Relaxed structures from a DFT study of the etch step (*Si)2GeCl2 + Cl2(g) → (*Si)GeCl3 + *SiCl (Cl2 breaking the Ge-Si back bond; once the site has reacted with 1 Cl2) on Si0.5Ge0.5(100)-(2×1), with one Cl on each dimer atom

They can include metastable forms and reference structures, such as a clean host or a free molecule. Learned potentials proposed many of the starting structures, and made any amorphous part.

A slab (Cl12Ge28H16Si28), relaxed in r2SCAN+rVV10 with the first 32 atoms held:
84
Lattice="11.0667 0 0 0 11.0667 0 0 0 27.5" pbc="T T F"
H 3.596 0.844 6.008
H 9.13 0.837 6.005
H 4.705 1.918 6.013
H 10.255 1.961 6.027
H 0.814 3.578 6.035
H 6.37 3.603 6.013
H 1.926 4.693 6.019
H 7.489 4.716 6.039
H 9.122 6.337 6.039
H 3.593 6.367 6
H 4.722 7.495 6.027
H 10.248 7.492 6.04
H 0.82 9.111 6.042
H 6.348 9.117 6.04
H 1.931 10.231 6.012
H 7.464 10.232 6.009
Ge 2.767 0 6.954
Ge 8.3 0 6.954
Si 0 2.767 6.954
Ge 5.533 2.767 6.954
Ge 2.767 5.533 6.954
Si 8.3 5.533 6.954
Si 0 8.3 6.954
Si 5.533 8.3 6.954
Si 1.383 1.383 8.337
Ge 6.917 1.383 8.337
Si 4.15 4.15 8.337
Ge 9.683 4.15 8.337
Si 1.383 6.917 8.337
Si 6.917 6.917 8.337
Ge 4.15 9.683 8.337
Ge 9.683 9.683 8.337
Ge 0.019 0.016 9.742
Si 2.727 2.808 9.667
Si 0.053 5.521 9.698
Ge 5.532 5.538 9.741
Si 8.255 8.292 9.681
Si 5.545 11.045 9.705
Ge 8.314 2.772 9.757
Ge 2.755 8.277 9.757
Ge 4.113 1.379 10.977
Ge 9.66 6.896 10.994
Si 9.718 1.412 11.11
Si 1.387 4.152 11.119
Si 6.94 4.17 11.092
Ge 6.882 9.637 11.148
Si 1.396 9.687 11.099
Ge 4.157 6.921 11.263
Ge 5.482 2.809 12.371
Si 8.362 5.491 12.41
Ge 10.97 8.359 12.411
Si 2.822 11.022 12.384
Ge 8.285 0.086 12.476
Si 0.075 2.7 12.457
Ge 2.659 5.548 12.673
Si 5.585 8.266 12.699
Si 1.497 1.325 13.76
Ge 9.695 4.028 13.808
Si 9.741 9.871 13.804
Ge 6.761 1.377 13.861
Si 7.1 6.785 13.904
Si 4.098 9.711 13.913
Ge 4.216 4.158 13.983
Ge 1.117 7.008 14.02
Si 4.981 0.447 15.138
Ge 3.294 2.192 15.107
Ge 7.76 3.187 15.095
Ge 2.163 8.923 15.147
Si 0.475 10.744 15.05
Si 6.119 5.039 15.169
Ge 8.501 8.368 15.152
Si 10.847 5.447 15.318
Cl 1.317 4.742 16.448
Cl 6.844 8.941 16.395
Cl 9.301 5.531 16.713
Cl 10.111 8.399 16.694
Cl 0.004 0.501 16.861
Cl 5.319 0.315 17.148
Cl 8.16 2.473 17.107
Cl 5.65 5.498 17.109
Cl 2.919 2.356 17.238
Cl 2.705 8.517 17.201
Cl 8.317 10.833 19.077
Cl 8.093 9.05 19.937

A slab (Cl12Ge28H16Si28), relaxed in r2SCAN+rVV10 with the first 32 atoms held:
84
Lattice="11.0667 0 0 0 11.0667 0 0 0 27.5" pbc="T T F"
H 3.596 0.844 6.008
H 9.13 0.837 6.005
H 4.705 1.918 6.013
H 10.255 1.961 6.027
H 0.814 3.578 6.035
H 6.37 3.603 6.013
H 1.926 4.693 6.019
H 7.489 4.716 6.039
H 9.122 6.337 6.039
H 3.593 6.367 6
H 4.722 7.495 6.027
H 10.248 7.492 6.04
H 0.82 9.111 6.042
H 6.348 9.117 6.04
H 1.931 10.231 6.012
H 7.464 10.232 6.009
Ge 2.767 0 6.954
Ge 8.3 0 6.954
Si 0 2.767 6.954
Ge 5.533 2.767 6.954
Ge 2.767 5.533 6.954
Si 8.3 5.533 6.954
Si 0 8.3 6.954
Si 5.533 8.3 6.954
Si 1.383 1.383 8.337
Ge 6.917 1.383 8.337
Si 4.15 4.15 8.337
Ge 9.683 4.15 8.337
Si 1.383 6.917 8.337
Si 6.917 6.917 8.337
Ge 4.15 9.683 8.337
Ge 9.683 9.683 8.337
Ge 0.017 0.017 9.742
Si 2.726 2.807 9.666
Si 0.052 5.519 9.696
Ge 5.534 5.536 9.743
Si 8.255 8.292 9.681
Si 5.544 11.045 9.705
Ge 8.312 2.774 9.76
Ge 2.761 8.275 9.753
Ge 4.113 1.38 10.977
Ge 9.659 6.892 10.991
Si 9.713 1.411 11.114
Si 1.385 4.151 11.117
Si 6.94 4.172 11.102
Ge 6.883 9.639 11.148
Si 1.404 9.688 11.087
Ge 4.159 6.92 11.263
Ge 5.483 2.802 12.377
Si 8.362 5.499 12.421
Ge 10.989 8.35 12.389
Si 2.817 11.025 12.381
Ge 8.282 0.084 12.487
Si 0.069 2.702 12.457
Ge 2.657 5.546 12.667
Si 5.584 8.273 12.699
Si 1.495 1.331 13.759
Ge 9.687 4.024 13.817
Si 9.773 9.863 13.773
Ge 6.754 1.371 13.88
Si 7.097 6.802 13.915
Si 4.09 9.713 13.909
Ge 4.215 4.164 13.976
Ge 1.116 7 14.013
Si 0.48 10.743 15.045
Si 4.957 0.445 15.147
Ge 3.287 2.206 15.104
Ge 7.745 3.189 15.107
Ge 8.561 8.369 15.138
Ge 2.161 8.915 15.143
Si 6.111 5.049 15.166
Si 10.829 5.453 15.323
Cl 7.02 9.141 16.417
Cl 1.286 4.774 16.482
Cl 9.256 5.521 16.699
Cl 10.208 8.338 16.655
Cl 11.018 0.492 16.847
Cl 8.099 2.457 17.112
Cl 5.631 5.54 17.093
Cl 5.206 0.258 17.17
Cl 2.893 2.381 17.23
Cl 2.697 8.491 17.194
Cl 5.741 8.414 19.344
Cl 4.304 7.985 20.658

A slab (Cl12Ge28H16Si28), relaxed in r2SCAN+rVV10 with the first 32 atoms held:
84
Lattice="11.0667 0 0 0 11.0667 0 0 0 27.5" pbc="T T F"
H 3.596 0.844 6.008
H 9.13 0.837 6.005
H 4.705 1.918 6.013
H 10.255 1.961 6.027
H 0.814 3.578 6.035
H 6.37 3.603 6.013
H 1.926 4.693 6.019
H 7.489 4.716 6.039
H 9.122 6.337 6.039
H 3.593 6.367 6
H 4.722 7.495 6.027
H 10.248 7.492 6.04
H 0.82 9.111 6.042
H 6.348 9.117 6.04
H 1.931 10.231 6.012
H 7.464 10.232 6.009
Ge 2.767 0 6.954
Ge 8.3 0 6.954
Si 0 2.767 6.954
Ge 5.533 2.767 6.954
Ge 2.767 5.533 6.954
Si 8.3 5.533 6.954
Si 0 8.3 6.954
Si 5.533 8.3 6.954
Si 1.383 1.383 8.337
Ge 6.917 1.383 8.337
Si 4.15 4.15 8.337
Ge 9.683 4.15 8.337
Si 1.383 6.917 8.337
Si 6.917 6.917 8.337
Ge 4.15 9.683 8.337
Ge 9.683 9.683 8.337
Si 2.737 2.805 9.661
Si 0.046 5.534 9.71
Ge 5.544 5.516 9.7
Ge 2.669 8.32 9.723
Si 8.273 8.308 9.686
Si 5.587 11.036 9.709
Ge 11.063 0.022 9.756
Ge 8.335 2.743 9.807
Ge 4.168 1.395 10.947
Ge 9.7 6.965 11.032
Si 1.355 4.115 11.101
Si 6.974 4.215 11.098
Ge 4.058 6.883 11.065
Si 1.34 9.71 11.148
Si 9.707 1.328 11.223
Ge 6.956 9.663 11.182
Si 2.811 0.023 12.323
Ge 5.601 2.762 12.358
Si 8.344 5.623 12.423
Si 5.416 8.259 12.392
Si 0.045 2.702 12.496
Ge 2.711 5.484 12.559
Ge 10.99 8.351 12.591
Ge 8.409 11.015 12.769
Si 6.72 6.825 13.681
Si 4.135 9.736 13.71
Si 1.551 1.364 13.772
Ge 9.666 4.126 13.772
Ge 4.223 4.08 13.859
Ge 6.876 1.414 13.972
Ge 1.333 6.947 13.975
Si 9.903 9.756 14.291
Si 5.041 0.373 15.045
Cl 7.003 8.428 15.01
Ge 3.406 2.177 15.084
Ge 7.745 3.382 15.134
Si 5.987 5.082 15.052
Ge 2.4 8.847 15.087
Si 10.933 5.511 15.186
Si 0.81 10.732 15.156
Cl 9.33 6.377 16.156
Cl 0.929 4.467 16.568
Ge 9.25 9.284 16.681
Cl 5.592 5.73 16.94
Cl 8.779 0.319 16.962
Cl 0.949 0.595 16.984
Cl 3.197 8.254 17.001
Cl 5.395 10.899 16.976
Cl 3.486 2.716 17.188
Cl 8.202 3.316 17.245
Cl 11.062 8.709 17.725
Cl 7.809 8.449 18.069

A slab (Cl12Ge28H16Si28), relaxed in r2SCAN+rVV10 with the first 32 atoms held:
84
Lattice="11.0667 0 0 0 11.0667 0 0 0 27.5" pbc="T T F"
H 3.596 0.844 6.008
H 9.13 0.837 6.006
H 4.704 1.918 6.013
H 10.255 1.961 6.027
H 0.814 3.578 6.035
H 6.37 3.603 6.013
H 1.926 4.693 6.019
H 7.489 4.716 6.039
H 9.122 6.337 6.039
H 3.593 6.368 6
H 4.722 7.494 6.027
H 10.248 7.492 6.04
H 0.82 9.111 6.042
H 6.348 9.117 6.04
H 1.931 10.231 6.012
H 7.464 10.232 6.009
Ge 2.767 0 6.954
Ge 8.3 0 6.954
Si 0 2.767 6.954
Ge 5.533 2.767 6.954
Ge 2.767 5.533 6.954
Si 8.3 5.533 6.954
Si 0 8.3 6.954
Si 5.533 8.3 6.954
Si 1.383 1.383 8.337
Ge 6.917 1.383 8.337
Si 4.15 4.15 8.337
Ge 9.683 4.15 8.337
Si 1.383 6.917 8.337
Si 6.917 6.917 8.337
Ge 4.15 9.683 8.337
Ge 9.683 9.683 8.337
Si 2.737 2.805 9.66
Si 0.046 5.534 9.71
Ge 5.544 5.516 9.7
Ge 2.67 8.32 9.722
Si 8.274 8.307 9.686
Si 5.587 11.036 9.708
Ge 11.063 0.021 9.755
Ge 8.336 2.743 9.808
Ge 4.169 1.395 10.947
Ge 9.7 6.965 11.031
Si 1.355 4.115 11.1
Si 6.974 4.216 11.099
Ge 4.06 6.884 11.065
Si 1.34 9.71 11.147
Si 9.707 1.327 11.222
Ge 6.957 9.663 11.182
Si 2.811 0.023 12.321
Ge 5.602 2.762 12.358
Si 8.344 5.623 12.424
Si 5.418 8.259 12.392
Si 0.046 2.701 12.494
Ge 2.712 5.484 12.559
Ge 10.991 8.351 12.589
Ge 8.409 11.014 12.768
Si 6.721 6.827 13.684
Si 4.136 9.737 13.709
Si 1.551 1.364 13.771
Ge 9.667 4.125 13.77
Ge 4.223 4.08 13.86
Ge 6.877 1.414 13.972
Ge 1.334 6.946 13.974
Si 9.903 9.753 14.286
Si 5.041 0.374 15.045
Cl 6.997 8.43 15.017
Ge 3.405 2.177 15.084
Ge 7.747 3.381 15.132
Si 5.989 5.081 15.052
Ge 2.401 8.847 15.085
Si 10.934 5.511 15.184
Si 0.809 10.731 15.154
Cl 9.327 6.377 16.149
Cl 0.926 4.471 16.572
Ge 9.249 9.279 16.676
Cl 5.595 5.726 16.942
Cl 8.777 0.315 16.952
Cl 0.943 0.596 16.982
Cl 3.2 8.251 16.998
Cl 5.394 10.9 16.978
Cl 3.483 2.715 17.189
Cl 8.208 3.314 17.242
Cl 11.066 8.707 17.717
Cl 7.814 8.448 18.073
